Relaxed structures from a DFT study of the etch step SF6(g) → F (on 1 Zr) + F (on 2 Zr) + SF4 (on 1 Zr), where the SF4 is held only through its F, with no bond from its S to the surface (SF6 breaking its S-F bond) on bare monoclinic ZrO2(-111)

They can include metastable forms and reference structures, such as a clean host or a free molecule. Learned potentials proposed many of the starting structures, and made any amorphous part.

A slab (F6O72SZr36), relaxed in r2SCAN+rVV10 with the first 36 atoms held:
115
Lattice="11.9703 0 0 -4.9808 11.1149 0 0 0 25" pbc="T T F"
O 8.003 3.232 6
O 2.352 6.937 6
O -3.298 10.642 6
O 10.682 0.442 6.446
O 5.031 4.147 6.446
O -0.619 7.852 6.446
O 4.436 0.532 6.537
O -1.214 4.237 6.537
O 5.106 7.942 6.537
O 8.232 0.659 6.927
Zr 9.528 2.347 6.899
O 2.582 4.364 6.927
Zr 3.877 6.052 6.899
O -3.069 8.069 6.927
Zr -1.773 9.757 6.899
O 1.8 2.027 7.142
O 8.12 5.732 7.142
O 2.47 9.437 7.142
Zr 3.832 2.599 7.155
Zr -1.819 6.304 7.155
Zr 4.501 10.009 7.155
Zr 6.307 0.128 7.431
Zr 0.589 0.353 7.428
Zr 0.657 3.833 7.431
Zr 6.909 4.058 7.428
Zr 6.976 7.538 7.431
Zr 1.258 7.763 7.428
O 5.876 2.143 7.948
O 0.226 5.848 7.948
O 6.546 9.553 7.948
O -0.562 2.257 8.149
O 5.758 5.962 8.149
O 0.108 9.667 8.149
O 8.593 3.098 8.498
O 2.943 6.803 8.498
O -2.708 10.508 8.498
O 3.764 2.961 9.144
O -1.886 6.655 9.141
O 4.448 10.353 9.143
O 6.694 0.215 9.511
O 1.04 3.901 9.523
O 7.371 7.624 9.517
O 0.258 0.305 9.738
O 6.568 4.019 9.734
O 0.903 7.715 9.745
Zr 5.524 2.083 10.043
Zr 6.216 9.463 10.049
Zr -0.103 5.78 10.1
O 4.257 0.472 10.213
O -1.394 4.163 10.245
O 4.919 7.89 10.22
Zr -0.279 2.286 10.283
Zr 6.032 6.024 10.308
Zr 0.407 9.701 10.297
Zr 8.612 3.586 10.475
Zr 2.938 7.287 10.526
Zr -2.674 11.002 10.495
O 9.718 1.716 10.558
O 4.095 5.426 10.568
O -1.556 9.145 10.605
Zr 8.444 0.118 10.752
Zr 2.789 3.88 10.792
Zr -2.81 7.531 10.78
O 1.804 1.893 11.089
O 8.096 5.587 11.095
O 2.453 9.297 11.079
O 7.283 1.986 11.294
O 1.659 5.673 11.31
O -3.998 9.382 11.319
O 4.572 2.964 11.672
O -1.128 6.636 11.668
O 5.286 10.396 11.674
O -0.284 2.631 12.329
O 6.072 6.517 12.336
O 0.433 10.207 12.325
O 8.892 3.621 12.604
O 3.285 7.325 12.612
O -2.422 11.074 12.636
O 8.119 0.07 12.843
O 2.441 3.74 12.919
O -3.183 7.451 12.925
Zr 7.778 5.498 13.245
Zr 1.54 1.775 13.261
Zr 7.679 2.041 13.371
Zr 2.1 9.192 13.393
Zr -3.621 9.464 13.397
O 0.849 7.53 13.5
Zr 2.074 5.772 13.621
Zr 5.208 10.777 13.634
Zr 4.543 3.278 13.651
O 0.046 5.117 13.683
O 0.266 0.2 13.824
Zr -1.278 3.591 13.795
O 6.607 3.891 13.758
Zr -1.152 6.999 13.789
O 5.796 1.517 13.903
Zr 4.958 7.303 13.91
Zr -0.506 10.923 13.926
O 4.193 5.257 14.046
O 6.47 8.869 13.959
O -1.758 9.143 14.249
O 9.576 1.683 14.267
O 9.556 5.362 14.302
O 4.037 9.276 14.256
O 3.317 1.702 14.353
O 1.009 10.017 14.822
O 0.317 2.659 14.889
O 6.636 6.403 14.9
F 3.012 7.196 15.073
F 1.823 5.01 15.565
F -0.738 6.964 15.807
S 1.101 6.506 16.9
F 0.244 5.331 17.413
F 2.353 6.141 17.768
F 0.555 7.516 17.98

A slab (F6O72SZr36), relaxed in r2SCAN+rVV10 with the first 36 atoms held:
115
Lattice="11.9703 0 0 -4.9808 11.1149 0 0 0 25" pbc="T T F"
O 8.003 3.232 6
O 2.352 6.937 6
O -3.298 10.642 6
O 10.682 0.442 6.446
O 5.031 4.147 6.446
O -0.619 7.852 6.446
O 4.436 0.532 6.537
O -1.214 4.237 6.537
O 5.106 7.942 6.537
O 8.232 0.659 6.927
Zr 9.528 2.347 6.899
O 2.582 4.364 6.927
Zr 3.877 6.052 6.899
O -3.069 8.069 6.927
Zr -1.773 9.757 6.899
O 1.8 2.027 7.142
O 8.12 5.732 7.142
O 2.47 9.437 7.142
Zr 3.832 2.599 7.155
Zr -1.819 6.304 7.155
Zr 4.501 10.009 7.155
Zr 6.307 0.128 7.431
Zr 0.589 0.353 7.428
Zr 0.657 3.833 7.431
Zr 6.909 4.058 7.428
Zr 6.976 7.538 7.431
Zr 1.258 7.763 7.428
O 5.876 2.143 7.948
O 0.226 5.848 7.948
O 6.546 9.553 7.948
O -0.562 2.257 8.149
O 5.758 5.962 8.149
O 0.108 9.667 8.149
O 8.593 3.098 8.498
O 2.943 6.803 8.498
O -2.708 10.508 8.498
O 3.776 2.959 9.137
O -1.875 6.661 9.139
O 4.446 10.369 9.139
O 6.693 0.215 9.511
O 1.043 3.921 9.51
O 7.364 7.626 9.51
O 0.241 0.302 9.738
O 6.561 4.008 9.739
O 0.911 7.713 9.738
Zr -0.109 5.773 10.05
Zr 6.21 9.478 10.05
Zr 5.54 2.069 10.052
O 4.251 0.471 10.2
O -1.4 4.178 10.203
O 4.917 7.884 10.192
Zr -0.277 2.291 10.289
Zr 6.042 5.996 10.289
Zr 0.392 9.701 10.289
Zr 8.617 3.607 10.519
Zr 2.968 7.316 10.517
Zr -2.683 11.019 10.517
O 9.742 1.721 10.607
O 4.092 5.428 10.614
O -1.561 9.131 10.604
Zr 8.449 0.127 10.758
Zr 2.8 3.83 10.758
Zr -2.851 7.538 10.756
O 1.779 1.892 11.069
O 8.1 5.596 11.069
O 2.448 9.304 11.071
O 7.301 1.978 11.295
O 1.647 5.685 11.297
O -4.004 9.388 11.298
O 4.549 2.93 11.664
O -1.084 6.648 11.671
O 5.232 10.347 11.672
O -0.247 2.807 12.309
O 6.078 6.543 12.302
O 0.414 10.207 12.311
O 8.914 3.642 12.661
O 3.252 7.354 12.658
O -2.397 11.053 12.656
O 8.112 0.057 12.86
O 2.466 3.759 12.863
O -3.184 7.463 12.859
Zr 1.436 1.842 13.378
Zr 7.683 2.071 13.378
Zr 7.755 5.549 13.364
Zr 2.035 5.776 13.375
Zr 2.102 9.256 13.381
Zr -3.616 9.477 13.378
O 6.527 3.885 13.558
O 0.222 0.169 13.655
Zr 4.507 3.304 13.652
Zr -1.14 7.005 13.653
O 0.892 7.581 13.671
Zr 5.18 10.715 13.654
O 5.757 1.542 13.868
Zr -1.183 3.552 13.907
O 0.11 5.244 13.889
Zr 5.136 7.261 13.905
O 6.436 8.949 13.912
Zr -0.519 10.967 13.906
O 9.567 1.658 14.265
O 3.901 5.377 14.269
O -1.747 9.075 14.276
O 3.309 1.746 14.364
O -2.343 5.458 14.363
O 3.979 9.165 14.362
O 0.341 2.664 14.808
O 6.648 6.343 14.804
O 1.008 10.087 14.81
F 7.414 2.696 16.131
F 5.303 3.494 16.21
F 5.775 1.463 16.995
S 6.327 2.9 17.283
F 6.879 4.34 17.522
F 7.338 2.318 18.326
F 5.252 3.105 18.402

A slab (F6O72SZr36), relaxed in r2SCAN+rVV10 with the first 36 atoms held:
115
Lattice="11.9703 0 0 -4.9808 11.1149 0 0 0 25" pbc="T T F"
O 8.003 3.232 6
O 2.352 6.937 6
O -3.298 10.642 6
O 10.682 0.442 6.446
O 5.031 4.147 6.446
O -0.619 7.852 6.446
O 4.436 0.532 6.537
O -1.214 4.237 6.537
O 5.106 7.942 6.537
O 8.232 0.659 6.927
Zr 9.528 2.347 6.899
O 2.582 4.364 6.927
Zr 3.877 6.052 6.899
O -3.069 8.069 6.927
Zr -1.773 9.757 6.899
O 1.8 2.027 7.142
O 8.12 5.732 7.142
O 2.47 9.437 7.142
Zr 3.832 2.599 7.155
Zr -1.819 6.304 7.155
Zr 4.501 10.009 7.155
Zr 6.307 0.128 7.431
Zr 0.589 0.353 7.428
Zr 0.657 3.833 7.431
Zr 6.909 4.058 7.428
Zr 6.976 7.538 7.431
Zr 1.258 7.763 7.428
O 5.876 2.143 7.948
O 0.226 5.848 7.948
O 6.546 9.553 7.948
O -0.562 2.257 8.149
O 5.758 5.962 8.149
O 0.108 9.667 8.149
O 8.593 3.098 8.498
O 2.943 6.803 8.498
O -2.708 10.508 8.498
O 3.776 2.958 9.138
O -1.874 6.664 9.138
O 4.447 10.37 9.136
O 6.693 0.216 9.511
O 1.044 3.921 9.51
O 7.364 7.626 9.511
O 0.241 0.302 9.74
O 6.562 4.009 9.737
O 0.91 7.714 9.738
Zr 5.541 2.069 10.049
Zr -0.109 5.773 10.049
Zr 6.211 9.477 10.049
O 4.249 0.473 10.202
O -1.402 4.178 10.191
O 4.919 7.881 10.191
Zr -0.277 2.292 10.289
Zr 6.042 5.997 10.289
Zr 0.391 9.703 10.293
Zr 8.619 3.611 10.518
Zr 2.967 7.317 10.517
Zr -2.682 11.016 10.521
O 9.745 1.721 10.616
O 4.092 5.428 10.608
O -1.56 9.132 10.609
Zr 8.448 0.126 10.754
Zr 2.8 3.835 10.754
Zr -2.852 7.536 10.758
O 1.782 1.892 11.069
O 8.098 5.597 11.071
O 2.447 9.304 11.068
O 7.298 1.982 11.296
O 1.647 5.687 11.295
O -4.002 9.388 11.3
O 4.565 2.943 11.667
O -1.089 6.642 11.668
O 5.218 10.33 11.664
O -0.239 2.841 12.301
O 6.073 6.528 12.308
O 0.419 10.222 12.314
O 8.909 3.645 12.659
O 3.258 7.351 12.654
O -2.387 11.055 12.671
O 8.115 0.057 12.856
O 2.467 3.765 12.854
O -3.192 7.464 12.857
Zr 1.439 1.847 13.362
Zr 7.688 2.07 13.375
Zr 7.757 5.552 13.378
Zr 2.038 5.776 13.375
Zr 2.108 9.253 13.372
Zr -3.612 9.478 13.379
O 0.201 0.184 13.555
Zr 4.512 3.308 13.648
Zr -1.137 7.01 13.65
O 0.895 7.58 13.648
Zr 5.18 10.72 13.642
O 6.544 3.877 13.651
O 5.765 1.542 13.901
Zr -1.179 3.558 13.906
O 0.12 5.245 13.911
Zr 5.139 7.267 13.91
O 6.444 8.966 13.932
Zr -0.507 10.966 13.924
O 9.557 1.664 14.271
O 3.908 5.376 14.273
O -1.725 9.048 14.25
O 3.312 1.77 14.353
O -2.339 5.461 14.362
O 3.984 9.161 14.355
O 0.335 2.643 14.804
O 6.658 6.37 14.807
O 1.022 10.073 14.808
F -3.428 10.863 15.996
F -1.26 10.919 16.587
F 2.302 1.33 17.366
F -2.595 9.318 17.364
S -2.64 10.885 17.384
F -4.005 10.845 18.15
F -1.85 10.901 18.736

A slab (F6O72SZr36), relaxed in r2SCAN+rVV10 with the first 36 atoms held:
115
Lattice="11.9703 0 0 -4.9808 11.1149 0 0 0 25" pbc="T T F"
O 8.003 3.232 6
O 2.352 6.937 6
O -3.298 10.642 6
O 10.682 0.442 6.446
O 5.031 4.147 6.446
O -0.619 7.852 6.446
O 4.436 0.532 6.537
O -1.214 4.237 6.537
O 5.106 7.942 6.537
O 8.232 0.659 6.927
Zr 9.528 2.347 6.899
O 2.582 4.364 6.927
Zr 3.877 6.052 6.899
O -3.069 8.069 6.927
Zr -1.773 9.757 6.899
O 1.8 2.027 7.142
O 8.12 5.732 7.142
O 2.47 9.437 7.142
Zr 3.832 2.599 7.155
Zr -1.819 6.304 7.155
Zr 4.501 10.009 7.155
Zr 6.307 0.128 7.431
Zr 0.589 0.353 7.428
Zr 0.657 3.833 7.431
Zr 6.909 4.058 7.428
Zr 6.976 7.538 7.431
Zr 1.258 7.763 7.428
O 5.876 2.143 7.948
O 0.226 5.848 7.948
O 6.546 9.553 7.948
O -0.562 2.257 8.149
O 5.758 5.962 8.149
O 0.108 9.667 8.149
O 8.593 3.098 8.498
O 2.943 6.803 8.498
O -2.708 10.508 8.498
O 3.774 2.957 9.139
O -1.875 6.659 9.137
O 4.445 10.364 9.139
O 6.693 0.215 9.511
O 1.044 3.921 9.512
O 7.361 7.625 9.51
O 0.242 0.302 9.737
O 6.56 4.007 9.737
O 0.91 7.711 9.738
Zr 5.54 2.068 10.048
Zr -0.107 5.772 10.051
Zr 6.21 9.477 10.05
O 4.25 0.472 10.201
O -1.398 4.176 10.207
O 4.919 7.882 10.206
Zr -0.278 2.289 10.29
Zr 6.042 5.995 10.289
Zr 0.391 9.7 10.29
Zr 8.618 3.607 10.517
Zr 2.965 7.31 10.52
Zr -2.684 11.02 10.518
O 9.738 1.72 10.6
O 4.09 5.426 10.606
O -1.562 9.132 10.605
Zr 8.449 0.125 10.758
Zr 2.797 3.832 10.762
Zr -2.853 7.536 10.755
O 1.78 1.893 11.072
O 8.1 5.595 11.068
O 2.448 9.3 11.071
O 7.296 1.978 11.297
O 1.647 5.684 11.304
O -4.004 9.39 11.297
O 4.562 2.941 11.668
O -1.092 6.648 11.661
O 5.236 10.354 11.671
O -0.259 2.782 12.312
O 6.075 6.511 12.306
O 0.416 10.216 12.31
O 8.905 3.64 12.657
O 3.248 7.346 12.665
O -2.399 11.055 12.66
O 8.113 0.049 12.858
O 2.457 3.758 12.866
O -3.185 7.461 12.857
Zr 1.432 1.84 13.382
Zr 7.685 2.063 13.377
Zr 7.755 5.545 13.379
Zr 2.037 5.772 13.393
Zr 2.101 9.25 13.377
Zr -3.615 9.477 13.377
Zr 4.513 3.301 13.648
Zr -1.144 7.002 13.642
O 0.88 7.579 13.638
O 0.223 0.165 13.675
O 6.546 3.87 13.659
Zr 5.179 10.707 13.654
O 0.098 5.234 13.848
O 5.763 1.534 13.894
Zr -1.19 3.551 13.904
Zr 5.139 7.254 13.903
O 6.431 8.946 13.885
Zr -0.517 10.962 13.91
O 3.944 5.356 14.237
O 9.55 1.658 14.277
O -1.749 9.075 14.274
O 3.308 1.754 14.369
O -2.342 5.456 14.367
O 3.979 9.16 14.362
O 0.333 2.669 14.811
O 6.661 6.369 14.807
O 1.003 10.067 14.808
F 1.802 6.236 16.045
F 2.369 4.103 16.443
F 0.513 4.938 17.322
S 2.031 5.33 17.358
F 3.544 5.75 17.36
F 1.685 6.58 18.241
F 2.249 4.459 18.64
